Relaxed structures from a DFT study of the etch step *TiF2 + *F → TiF3(g) (the Ti is an adatom, and takes F from the terrace) on Ti(0001) with 3.4 F per nm² on its terrace

They can include metastable forms and reference structures, such as a clean host or a free molecule. Learned potentials proposed many of the starting structures, and made any amorphous part.

A slab (F6Ti65, net moment 9.8 μB), relaxed in r2SCAN+rVV10 with the first 32 atoms held:
71
Lattice="11.7103 0 0 -5.8552 10.1414 0 0 0 22.5" pbc="T T F"
Ti 0 1.69 6
Ti 2.928 1.69 6
Ti 5.855 1.69 6
Ti 8.783 1.69 6
Ti -1.464 4.226 6
Ti 1.464 4.226 6
Ti 4.391 4.226 6
Ti 7.319 4.226 6
Ti -2.928 6.761 6
Ti 0 6.761 6
Ti 2.928 6.761 6
Ti 5.855 6.761 6
Ti -4.391 9.296 6
Ti -1.464 9.296 6
Ti 1.464 9.296 6
Ti 4.391 9.296 6
Ti 1.464 0.845 8.313
Ti 4.391 0.845 8.313
Ti 7.319 0.845 8.313
Ti 10.246 0.845 8.313
Ti 0 3.381 8.313
Ti 2.928 3.381 8.313
Ti 5.855 3.381 8.313
Ti 8.783 3.381 8.313
Ti -1.464 5.916 8.313
Ti 1.464 5.916 8.313
Ti 4.391 5.916 8.313
Ti 7.319 5.916 8.313
Ti -2.928 8.451 8.313
Ti 0 8.451 8.313
Ti 2.928 8.451 8.313
Ti 5.855 8.451 8.313
Ti 2.919 1.469 10.603
Ti 1.3 4.338 10.556
Ti 4.537 4.384 10.565
Ti 5.719 1.765 10.737
Ti 1.455 9.293 10.736
Ti 0.13 1.726 10.78
Ti 8.792 1.719 10.781
Ti -1.489 4.147 10.79
Ti 7.376 4.161 10.757
Ti -2.916 6.745 10.769
Ti 0.034 6.826 10.767
Ti 5.793 6.809 10.821
Ti -4.481 9.302 10.767
Ti 4.391 9.294 10.771
Ti -1.374 9.351 10.831
Ti 2.92 6.684 10.851
Ti 2.94 3.388 12.272
Ti 7.221 0.865 12.871
Ti 10.305 0.906 12.926
Ti 5.731 3.441 12.916
Ti 7.284 5.848 12.928
Ti -1.413 5.901 12.929
Ti -2.93 8.466 12.878
Ti 2.92 8.501 12.95
Ti 0.132 3.365 12.99
Ti 8.784 3.376 13.036
Ti 0.042 8.42 13.003
Ti 5.844 8.468 13.021
Ti 1.618 0.868 13.112
Ti 4.346 0.997 13.133
Ti 1.506 5.76 13.067
Ti 4.319 5.868 13.183
F -1.538 7.605 14.137
F -1.394 2.575 14.189
F -2.903 5.146 14.164
F 4.34 7.679 14.228
Ti 2.928 3.415 14.552
F 2.982 1.389 14.776
F 2.869 5.44 14.751

A slab (F6Ti65, net moment 10 μB), relaxed in r2SCAN+rVV10 with the first 32 atoms held:
71
Lattice="11.7103 0 0 -5.8552 10.1414 0 0 0 22.5" pbc="T T F"
Ti 0 1.69 6
Ti 2.928 1.69 6
Ti 5.855 1.69 6
Ti 8.783 1.69 6
Ti -1.464 4.226 6
Ti 1.464 4.226 6
Ti 4.391 4.226 6
Ti 7.319 4.226 6
Ti -2.928 6.761 6
Ti 0 6.761 6
Ti 2.928 6.761 6
Ti 5.855 6.761 6
Ti -4.391 9.296 6
Ti -1.464 9.296 6
Ti 1.464 9.296 6
Ti 4.391 9.296 6
Ti 1.464 0.845 8.313
Ti 4.391 0.845 8.313
Ti 7.319 0.845 8.313
Ti 10.246 0.845 8.313
Ti 0 3.381 8.313
Ti 2.928 3.381 8.313
Ti 5.855 3.381 8.313
Ti 8.783 3.381 8.313
Ti -1.464 5.916 8.313
Ti 1.464 5.916 8.313
Ti 4.391 5.916 8.313
Ti 7.319 5.916 8.313
Ti -2.928 8.451 8.313
Ti 0 8.451 8.313
Ti 2.928 8.451 8.313
Ti 5.855 8.451 8.313
Ti 2.944 1.506 10.596
Ti 1.277 4.277 10.595
Ti 4.562 4.34 10.606
Ti 8.801 1.701 10.73
Ti -0.013 6.833 10.747
Ti 1.45 9.258 10.739
Ti 0.096 1.742 10.829
Ti 5.749 1.772 10.812
Ti 7.343 4.13 10.752
Ti -1.473 4.17 10.839
Ti 2.939 6.638 10.758
Ti -2.901 6.773 10.753
Ti 5.796 6.833 10.785
Ti -4.461 9.308 10.764
Ti 4.402 9.28 10.753
Ti -1.379 9.357 10.816
Ti 2.928 3.447 12.364
Ti 7.295 5.858 12.835
Ti 7.295 0.81 12.871
Ti 10.233 0.848 12.907
Ti 1.445 5.804 12.903
Ti 2.943 8.383 12.903
Ti -2.946 8.494 12.928
Ti 8.749 3.331 12.999
Ti -1.432 5.944 12.962
Ti 4.352 5.868 13.05
Ti 0.032 8.45 13.001
Ti 5.856 8.495 13.013
Ti 1.584 0.915 13.053
Ti 4.349 0.975 13.149
Ti 5.707 3.426 13.119
Ti 0.085 3.345 13.174
F 5.868 0.007 14.186
F 10.194 2.454 14.204
F 4.388 7.611 14.186
F -1.512 7.651 14.165
Ti 2.927 3.007 14.656
F 1.078 2.254 14.754
F 4.838 2.408 14.796

A slab (F6Ti65, net moment 10.5 μB), relaxed in r2SCAN+rVV10 with the first 32 atoms held:
71
Lattice="11.7103 0 0 -5.8552 10.1414 0 0 0 22.5" pbc="T T F"
Ti 0 1.69 6
Ti 2.928 1.69 6
Ti 5.855 1.69 6
Ti 8.783 1.69 6
Ti -1.464 4.226 6
Ti 1.464 4.226 6
Ti 4.391 4.226 6
Ti 7.319 4.226 6
Ti -2.928 6.761 6
Ti 0 6.761 6
Ti 2.928 6.761 6
Ti 5.855 6.761 6
Ti -4.391 9.296 6
Ti -1.464 9.296 6
Ti 1.464 9.296 6
Ti 4.391 9.296 6
Ti 1.464 0.845 8.313
Ti 4.391 0.845 8.313
Ti 7.319 0.845 8.313
Ti 10.246 0.845 8.313
Ti 0 3.381 8.313
Ti 2.928 3.381 8.313
Ti 5.855 3.381 8.313
Ti 8.783 3.381 8.313
Ti -1.464 5.916 8.313
Ti 1.464 5.916 8.313
Ti 4.391 5.916 8.313
Ti 7.319 5.916 8.313
Ti -2.928 8.451 8.313
Ti 0 8.451 8.313
Ti 2.928 8.451 8.313
Ti 5.855 8.451 8.313
Ti 2.964 1.482 10.61
Ti 1.328 4.338 10.561
Ti 4.495 4.359 10.623
Ti -2.949 6.731 10.745
Ti 4.4 9.298 10.741
Ti 0.162 1.738 10.809
Ti 5.756 1.742 10.752
Ti 8.8 1.724 10.758
Ti -1.508 4.159 10.776
Ti 7.357 4.181 10.774
Ti 2.936 6.696 10.839
Ti 0.045 6.798 10.768
Ti 5.817 6.805 10.843
Ti -1.35 9.284 10.76
Ti 1.453 9.296 10.753
Ti -4.455 9.353 10.779
Ti 2.881 3.29 12.391
Ti -2.947 8.484 12.822
Ti 7.272 0.874 12.901
Ti 10.301 0.914 12.895
Ti 0.093 3.447 12.937
Ti 5.717 3.429 12.926
Ti -1.434 5.933 12.923
Ti 2.963 8.489 12.922
Ti 4.366 0.836 12.989
Ti 8.76 3.357 13.023
Ti 7.318 5.869 12.967
Ti 0.059 8.421 13.011
Ti 5.844 8.519 13.009
Ti 1.478 5.799 13.054
Ti 4.323 5.859 13.168
Ti 1.617 0.975 13.335
F 5.866 0.011 14.165
F -1.357 2.597 14.16
F -2.861 5.102 14.167
F 4.36 7.68 14.212
Ti 2.637 3.491 14.685
F 2.825 5.505 14.731
F 1.844 1.747 15.186

A slab (F6Ti65, net moment 9.9 μB), relaxed in r2SCAN+rVV10 with the first 32 atoms held:
71
Lattice="11.7103 0 0 -5.8552 10.1414 0 0 0 22.5" pbc="T T F"
Ti 0 1.69 6
Ti 2.928 1.69 6
Ti 5.855 1.69 6
Ti 8.783 1.69 6
Ti -1.464 4.226 6
Ti 1.464 4.226 6
Ti 4.391 4.226 6
Ti 7.319 4.226 6
Ti -2.928 6.761 6
Ti 0 6.761 6
Ti 2.928 6.761 6
Ti 5.855 6.761 6
Ti -4.391 9.296 6
Ti -1.464 9.296 6
Ti 1.464 9.296 6
Ti 4.391 9.296 6
Ti 1.464 0.845 8.313
Ti 4.391 0.845 8.313
Ti 7.319 0.845 8.313
Ti 10.246 0.845 8.313
Ti 0 3.381 8.313
Ti 2.928 3.381 8.313
Ti 5.855 3.381 8.313
Ti 8.783 3.381 8.313
Ti -1.464 5.916 8.313
Ti 1.464 5.916 8.313
Ti 4.391 5.916 8.313
Ti 7.319 5.916 8.313
Ti -2.928 8.451 8.313
Ti 0 8.451 8.313
Ti 2.928 8.451 8.313
Ti 5.855 8.451 8.313
Ti 2.944 1.506 10.594
Ti 1.279 4.28 10.593
Ti 4.563 4.342 10.605
Ti 8.801 1.703 10.729
Ti -0.012 6.832 10.747
Ti 1.45 9.259 10.738
Ti 0.098 1.744 10.827
Ti 5.75 1.775 10.812
Ti 7.345 4.132 10.75
Ti -1.473 4.17 10.839
Ti 2.937 6.64 10.758
Ti -2.901 6.774 10.751
Ti 5.796 6.836 10.785
Ti -4.463 9.31 10.763
Ti 4.401 9.281 10.753
Ti -1.38 9.358 10.816
Ti 2.927 3.447 12.361
Ti 7.294 5.859 12.834
Ti 7.296 0.81 12.87
Ti 10.235 0.851 12.906
Ti 1.445 5.805 12.905
Ti 2.942 8.384 12.903
Ti -2.948 8.496 12.927
Ti 8.749 3.331 12.999
Ti -1.434 5.945 12.96
Ti 0.031 8.451 12.999
Ti 5.854 8.496 13.013
Ti 1.585 0.918 13.053
Ti 4.35 0.977 13.149
Ti 5.706 3.428 13.119
Ti 4.349 5.869 13.052
Ti 0.087 3.347 13.177
F 5.868 0.008 14.186
F 10.194 2.456 14.204
F 4.387 7.613 14.188
F -1.512 7.653 14.163
Ti 2.928 3.012 14.656
F 1.079 2.26 14.758
F 4.837 2.409 14.796

A slab (F3Ti64, net moment 4.9 μB), relaxed in r2SCAN+rVV10 with the first 32 atoms held:
67
Lattice="11.7103 0 0 -5.8552 10.1414 0 0 0 22.5" pbc="T T F"
Ti 0 1.69 6
Ti 2.928 1.69 6
Ti 5.855 1.69 6
Ti 8.783 1.69 6
Ti -1.464 4.226 6
Ti 1.464 4.226 6
Ti 4.391 4.226 6
Ti 7.319 4.226 6
Ti -2.928 6.761 6
Ti 0 6.761 6
Ti 2.928 6.761 6
Ti 5.855 6.761 6
Ti -4.391 9.296 6
Ti -1.464 9.296 6
Ti 1.464 9.296 6
Ti 4.391 9.296 6
Ti 1.464 0.845 8.313
Ti 4.391 0.845 8.313
Ti 7.319 0.845 8.313
Ti 10.246 0.845 8.313
Ti 0 3.381 8.313
Ti 2.928 3.381 8.313
Ti 5.855 3.381 8.313
Ti 8.783 3.381 8.313
Ti -1.464 5.916 8.313
Ti 1.464 5.916 8.313
Ti 4.391 5.916 8.313
Ti 7.319 5.916 8.313
Ti -2.928 8.451 8.313
Ti 0 8.451 8.313
Ti 2.928 8.451 8.313
Ti 5.855 8.451 8.313
Ti 1.451 4.174 10.729
Ti 7.326 4.203 10.687
Ti -2.876 6.763 10.749
Ti -4.416 9.264 10.748
Ti -0.021 1.724 10.754
Ti 2.961 1.695 10.751
Ti 5.851 1.664 10.783
Ti 8.754 1.685 10.756
Ti -1.452 4.265 10.792
Ti 4.373 4.278 10.757
Ti -0.042 6.786 10.753
Ti 2.964 6.77 10.752
Ti 5.808 6.781 10.774
Ti -1.469 9.331 10.816
Ti 1.467 9.289 10.775
Ti 4.414 9.306 10.783
Ti 1.459 5.884 12.839
Ti 7.331 5.878 12.828
Ti 1.47 0.841 12.902
Ti 10.229 0.888 12.931
Ti 2.932 3.386 12.944
Ti 5.856 3.426 12.888
Ti 8.775 3.387 12.931
Ti 7.315 0.824 13.001
Ti 4.385 0.893 13.007
Ti -0.005 3.396 12.982
Ti -1.448 5.939 13.033
Ti 4.379 5.914 13.024
Ti -2.97 8.435 12.956
Ti 0.017 8.447 12.989
Ti 2.946 8.439 12.958
Ti 5.863 8.455 13.003
F 5.799 0 14.212
F 4.391 7.611 14.205
F -1.5 7.67 14.201

A slab (F3Ti64, net moment 4.9 μB), relaxed in r2SCAN+rVV10 with the first 32 atoms held:
67
Lattice="11.7103 0 0 -5.8552 10.1414 0 0 0 22.5" pbc="T T F"
Ti 0 1.69 6
Ti 2.928 1.69 6
Ti 5.855 1.69 6
Ti 8.783 1.69 6
Ti -1.464 4.226 6
Ti 1.464 4.226 6
Ti 4.391 4.226 6
Ti 7.319 4.226 6
Ti -2.928 6.761 6
Ti 0 6.761 6
Ti 2.928 6.761 6
Ti 5.855 6.761 6
Ti -4.391 9.296 6
Ti -1.464 9.296 6
Ti 1.464 9.296 6
Ti 4.391 9.296 6
Ti 1.464 0.845 8.313
Ti 4.391 0.845 8.313
Ti 7.319 0.845 8.313
Ti 10.246 0.845 8.313
Ti 0 3.381 8.313
Ti 2.928 3.381 8.313
Ti 5.855 3.381 8.313
Ti 8.783 3.381 8.313
Ti -1.464 5.916 8.313
Ti 1.464 5.916 8.313
Ti 4.391 5.916 8.313
Ti 7.319 5.916 8.313
Ti -2.928 8.451 8.313
Ti 0 8.451 8.313
Ti 2.928 8.451 8.313
Ti 5.855 8.451 8.313
Ti 5.799 1.725 10.739
Ti 8.839 1.724 10.738
Ti -2.945 6.772 10.718
Ti 5.87 6.774 10.72
Ti 1.462 9.231 10.737
Ti -4.391 9.275 10.719
Ti -0.022 1.692 10.772
Ti 2.946 1.692 10.774
Ti -1.476 4.208 10.771
Ti 1.465 4.229 10.778
Ti 4.403 4.207 10.772
Ti 7.317 4.194 10.78
Ti 0.011 6.778 10.773
Ti 2.917 6.78 10.773
Ti -1.438 9.312 10.78
Ti 4.363 9.316 10.78
Ti 7.32 0.844 12.779
Ti 1.462 0.793 12.878
Ti -1.509 5.943 12.877
Ti 4.433 5.94 12.878
Ti 7.319 5.911 12.929
Ti -2.925 8.455 12.931
Ti 5.847 8.456 12.93
Ti 4.401 0.838 13.004
Ti 10.238 0.84 13.006
Ti 0.006 3.386 12.982
Ti 2.923 3.384 12.983
Ti 5.867 3.378 13.005
Ti 8.771 3.379 13.004
Ti 1.464 5.913 12.985
Ti -0.002 8.465 13.004
Ti 2.931 8.465 13.003
F 4.396 2.533 14.196
F 10.241 2.535 14.196
F 1.464 7.614 14.196

A slab (F3Ti64, net moment 4.9 μB), relaxed in r2SCAN+rVV10 with the first 32 atoms held:
67
Lattice="11.7103 0 0 -5.8552 10.1414 0 0 0 22.5" pbc="T T F"
Ti 0 1.69 6
Ti 2.928 1.69 6
Ti 5.855 1.69 6
Ti 8.783 1.69 6
Ti -1.464 4.226 6
Ti 1.464 4.226 6
Ti 4.391 4.226 6
Ti 7.319 4.226 6
Ti -2.928 6.761 6
Ti 0 6.761 6
Ti 2.928 6.761 6
Ti 5.855 6.761 6
Ti -4.391 9.296 6
Ti -1.464 9.296 6
Ti 1.464 9.296 6
Ti 4.391 9.296 6
Ti 1.464 0.845 8.313
Ti 4.391 0.845 8.313
Ti 7.319 0.845 8.313
Ti 10.246 0.845 8.313
Ti 0 3.381 8.313
Ti 2.928 3.381 8.313
Ti 5.855 3.381 8.313
Ti 8.783 3.381 8.313
Ti -1.464 5.916 8.313
Ti 1.464 5.916 8.313
Ti 4.391 5.916 8.313
Ti 7.319 5.916 8.313
Ti -2.928 8.451 8.313
Ti 0 8.451 8.313
Ti 2.928 8.451 8.313
Ti 5.855 8.451 8.313
Ti 0.037 1.711 10.749
Ti 8.76 1.699 10.725
Ti 1.421 4.24 10.744
Ti 7.314 4.202 10.724
Ti 4.421 4.27 10.72
Ti -0.01 6.715 10.744
Ti -2.89 6.782 10.75
Ti 1.517 9.3 10.72
Ti 2.95 1.642 10.773
Ti 5.816 1.669 10.784
Ti -1.482 4.216 10.809
Ti 2.902 6.747 10.793
Ti 5.828 6.779 10.778
Ti -4.416 9.282 10.792
Ti -1.494 9.341 10.774
Ti 4.392 9.264 10.778
Ti 2.957 3.408 12.837
Ti 0.039 8.461 12.836
Ti 7.313 0.826 12.935
Ti 10.245 0.89 12.885
Ti 8.719 3.345 12.937
Ti 5.837 3.386 12.936
Ti 7.357 5.892 12.883
Ti 1.459 0.846 12.983
Ti 0.01 3.366 12.99
Ti -1.471 5.933 12.991
Ti 1.429 5.895 12.977
Ti 4.385 5.912 12.987
Ti -2.931 8.447 12.983
Ti 2.921 8.448 12.988
Ti 5.833 8.439 12.999
Ti 4.394 0.846 13.05
F -0.016 5.061 14.199
F 4.378 7.598 14.209
F -2.94 10.134 14.213

A slab (F6Ti65, net moment 12.1 μB), relaxed in r2SCAN+rVV10 with the first 32 atoms held:
71
Lattice="11.7103 0 0 -5.8552 10.1414 0 0 0 22.5" pbc="T T F"
Ti 0 1.69 6
Ti 2.928 1.69 6
Ti 5.855 1.69 6
Ti 8.783 1.69 6
Ti -1.464 4.226 6
Ti 1.464 4.226 6
Ti 4.391 4.226 6
Ti 7.319 4.226 6
Ti -2.928 6.761 6
Ti 0 6.761 6
Ti 2.928 6.761 6
Ti 5.855 6.761 6
Ti -4.391 9.296 6
Ti -1.464 9.296 6
Ti 1.464 9.296 6
Ti 4.391 9.296 6
Ti 1.464 0.845 8.313
Ti 4.391 0.845 8.313
Ti 7.319 0.845 8.313
Ti 10.246 0.845 8.313
Ti 0 3.381 8.313
Ti 2.928 3.381 8.313
Ti 5.855 3.381 8.313
Ti 8.783 3.381 8.313
Ti -1.464 5.916 8.313
Ti 1.464 5.916 8.313
Ti 4.391 5.916 8.313
Ti 7.319 5.916 8.313
Ti -2.928 8.451 8.313
Ti 0 8.451 8.313
Ti 2.928 8.451 8.313
Ti 5.855 8.451 8.313
Ti 3.067 6.927 10.549
Ti 1.427 4.02 10.616
Ti -0.166 6.866 10.558
Ti 8.78 1.647 10.748
Ti 5.861 1.701 10.736
Ti 4.23 4.263 10.747
Ti 7.243 4.27 10.746
Ti 5.928 6.722 10.743
Ti -0.094 1.693 10.755
Ti 2.98 1.759 10.848
Ti -1.35 4.278 10.758
Ti -2.941 6.672 10.815
Ti 1.445 9.219 10.843
Ti -4.356 9.295 10.804
Ti 4.335 9.338 10.804
Ti -1.441 9.351 10.79
Ti 1.564 5.923 12.274
Ti 8.751 3.41 12.795
Ti 4.291 5.964 12.838
Ti 1.452 0.907 12.929
Ti 5.721 3.394 12.903
Ti 5.823 8.403 12.911
Ti 4.413 0.841 12.982
Ti 10.245 0.847 13.01
Ti 7.295 0.871 12.952
Ti -1.247 5.909 13.024
Ti 7.337 5.911 13.031
Ti 0.046 8.245 13.04
Ti -2.849 8.405 12.991
Ti 0.056 3.386 13.069
Ti 2.871 8.397 13.153
Ti 2.792 3.611 13.366
F 2.856 0.012 14.151
F 8.733 0.075 14.204
F -4.424 7.675 14.164
F -0.391 4.729 14.599
Ti 1.302 6.005 14.59
F 1.451 8.009 14.733
F 2.107 4.177 15.111

A slab (F6Ti65, net moment 11.8 μB), relaxed in r2SCAN+rVV10 with the first 32 atoms held:
71
Lattice="11.7103 0 0 -5.8552 10.1414 0 0 0 22.5" pbc="T T F"
Ti 0 1.69 6
Ti 2.928 1.69 6
Ti 5.855 1.69 6
Ti 8.783 1.69 6
Ti -1.464 4.226 6
Ti 1.464 4.226 6
Ti 4.391 4.226 6
Ti 7.319 4.226 6
Ti -2.928 6.761 6
Ti 0 6.761 6
Ti 2.928 6.761 6
Ti 5.855 6.761 6
Ti -4.391 9.296 6
Ti -1.464 9.296 6
Ti 1.464 9.296 6
Ti 4.391 9.296 6
Ti 1.464 0.845 8.313
Ti 4.391 0.845 8.313
Ti 7.319 0.845 8.313
Ti 10.246 0.845 8.313
Ti 0 3.381 8.313
Ti 2.928 3.381 8.313
Ti 5.855 3.381 8.313
Ti 8.783 3.381 8.313
Ti -1.464 5.916 8.313
Ti 1.464 5.916 8.313
Ti 4.391 5.916 8.313
Ti 7.319 5.916 8.313
Ti -2.928 8.451 8.313
Ti 0 8.451 8.313
Ti 2.928 8.451 8.313
Ti 5.855 8.451 8.313
Ti 1.468 4.013 10.559
Ti -0.145 6.854 10.632
Ti 3.058 6.914 10.574
Ti -0.093 1.632 10.732
Ti 5.853 1.711 10.733
Ti -1.37 4.325 10.72
Ti 7.268 4.261 10.743
Ti 5.944 6.727 10.732
Ti 8.813 1.698 10.793
Ti 4.251 4.268 10.787
Ti 1.461 9.221 10.826
Ti -4.35 9.289 10.791
Ti 4.307 9.319 10.803
Ti -1.435 9.365 10.77
Ti 2.973 1.761 10.855
Ti -2.89 6.678 10.851
Ti 1.537 5.819 12.334
Ti 0.053 3.393 12.831
Ti 8.822 3.519 12.849
Ti 1.445 0.904 12.92
Ti 7.293 0.881 12.936
Ti 5.787 3.408 12.904
Ti 4.31 6.035 12.851
Ti 5.818 8.418 12.903
Ti 10.237 0.809 13.024
Ti 4.407 0.856 12.986
Ti 7.347 5.932 13.019
Ti -2.856 8.435 12.982
Ti 0.01 8.369 13.023
Ti 2.844 8.376 13.16
Ti -1.215 5.925 13.311
Ti 2.85 3.6 13.363
F 2.843 0.029 14.153
F 8.712 0.073 14.203
F -4.418 7.693 14.16
F 1.298 8.079 14.636
Ti 1.543 5.98 14.672
F -0.445 6.151 15.105
F 2.466 4.329 15.2

A slab (F6Ti65, net moment 9.1 μB), relaxed in r2SCAN+rVV10 with the first 32 atoms held:
71
Lattice="11.7103 0 0 -5.8552 10.1414 0 0 0 22.5" pbc="T T F"
Ti 0 1.69 6
Ti 2.928 1.69 6
Ti 5.855 1.69 6
Ti 8.783 1.69 6
Ti -1.464 4.226 6
Ti 1.464 4.226 6
Ti 4.391 4.226 6
Ti 7.319 4.226 6
Ti -2.928 6.761 6
Ti 0 6.761 6
Ti 2.928 6.761 6
Ti 5.855 6.761 6
Ti -4.391 9.296 6
Ti -1.464 9.296 6
Ti 1.464 9.296 6
Ti 4.391 9.296 6
Ti 1.464 0.845 8.313
Ti 4.391 0.845 8.313
Ti 7.319 0.845 8.313
Ti 10.246 0.845 8.313
Ti 0 3.381 8.313
Ti 2.928 3.381 8.313
Ti 5.855 3.381 8.313
Ti 8.783 3.381 8.313
Ti -1.464 5.916 8.313
Ti 1.464 5.916 8.313
Ti 4.391 5.916 8.313
Ti 7.319 5.916 8.313
Ti -2.928 8.451 8.313
Ti 0 8.451 8.313
Ti 2.928 8.451 8.313
Ti 5.855 8.451 8.313
Ti 1.481 4.011 10.563
Ti -0.194 6.857 10.59
Ti 3.111 6.863 10.572
Ti 7.304 4.25 10.699
Ti 8.784 1.636 10.773
Ti -0.073 1.71 10.767
Ti 3.021 1.718 10.815
Ti 5.872 1.673 10.752
Ti -1.336 4.291 10.77
Ti 4.285 4.298 10.815
Ti -2.943 6.664 10.823
Ti 5.871 6.682 10.795
Ti 1.45 9.168 10.769
Ti -4.369 9.299 10.785
Ti -1.413 9.345 10.819
Ti 4.356 9.365 10.764
Ti 1.502 5.924 12.256
Ti 8.764 3.419 12.812
Ti 1.469 0.93 12.934
Ti 5.862 3.371 12.874
Ti 5.823 8.415 12.893
Ti 4.419 0.841 13.019
Ti 7.302 0.76 12.952
Ti 10.267 0.868 13.013
Ti 7.308 5.893 13
Ti -2.918 8.442 12.956
Ti 2.917 8.406 12.995
Ti 0.078 3.478 13.057
Ti 2.841 3.533 13.097
Ti 4.228 5.927 13.134
Ti 0.08 8.273 13.07
Ti -1.322 5.901 13.16
F 7.272 7.673 14.157
F -3.008 10.136 14.166
F 2.932 10.139 14.183
Ti 1.368 5.721 14.562
F -0.447 4.655 14.692
F -0.368 7.094 14.698
F 3.226 4.95 14.784
